Orthorhombic TaNb3Pt from first principles

This crystal was modelled from Ta4Pd (Fmmm; itself a constructed crystal) by replacing Pd by Pt, then replacing 75% of the Ta by Nb in an ordered pattern.

The DFT code relaxed the cell in r2SCAN, with the DFT code's soft PAW datasets, plane waves to 500 eV, Gaussian smearing of 0.1 eV. A copy was also relaxed with PBEsol and the machine-learned potential PET-MAD-S 1.6.

Computing times, on virtual CPUs of a shared AMD EPYC server
Method | k-points | One run
r2SCAN | 9×7×7 | 1.7 min on 1 CPU
PBEsol | 9×7×7 | 78 s on 1 CPU
r2SCAN+D3(BJ) | 9×7×7 | 63 s on 1 CPU
PET-MAD-S 1.6 | n/a | under 1 s on 1 CPU
One run is the wall time to compute the 10-atom cell from scratch, at fixed geometry with those k-points, plus any analysis of its bands, orbitals and charges, which differs between methods.

The density of states is a broadened average over interpolated bands, and can be 20% or more from the value at the Fermi level itself.

The crystal is orthorhombic (Cmmm). Its primitive cell in POSCAR format:
TaNb3Pt
1.0
-3.5132 0 0
0 4.3875 0
0 2.1937 -11.2895
Pt Nb Ta
2 6 2
Direct
0 0 0
0.5 0.5 0
0.5 0.6968 0.6064
0.5 0.3032 0.3936
0.5 0.9062 0.1876
0 0.4057 0.1886
0 0.5943 0.8114
0.5 0.0938 0.8124
0 0.1979 0.6043
0 0.8021 0.3957

Property | Method and value
Formation energy (eV/atom) | r2SCAN gives −0.244, PBEsol gives −0.225, PET-MAD-S 1.6 gives −0.242
Volume per atom (Å³) | r2SCAN gives 17.40, PBEsol gives 16.97, PET-MAD-S 1.6 gives 17.48
Bulk modulus (GPa) | PBEsol gives 209, PET-MAD-S 1.6 gives 154
Density of states within 0.4 eV of E_F (states/eV per atom) | r2SCAN gives 1.01, PBEsol gives 1.02
Shear modulus (GPa) | PBEsol gives 55, PET-MAD-S 1.6 gives 53
Debye temperature from elasticity (K) | PBEsol gives 272, PET-MAD-S 1.6 gives 265

It has no band gap in r2SCAN.

At 0 K, r2SCAN finds no imaginary vibration at the zone centre.